Relaxed point defects in DyHfGa6 (Fm-3m)

Each is one defect in a periodic cell, named by the atoms that it adds and removes. Nearby atoms may have rearranged, and its site needn't be the most stable one. Unless it was free, the lattice is the bulk crystal's, which may come from another functional.

One interstitial H atom (DyGa6HHf), relaxed in r2SCAN with the lattice free:
9
Lattice="0.1581 -4.105 -4.1049 -4.1049 -4.105 0.1581 -4.105 0.158 -4.105" pbc="T T T"
H -6.77 -6.82 -6.804
Ga -6.05 -4.004 -6.084
Ga -6.05 -6.099 -3.988
Hf -3.99 -4.039 -4.024
Dy -8.135 -3.922 -3.907
Ga -4.112 -1.994 -1.979
Ga -0.034 -2.029 -2.014
Ga -1.98 -0.083 -2.014
Ga -1.98 -2.029 -0.068
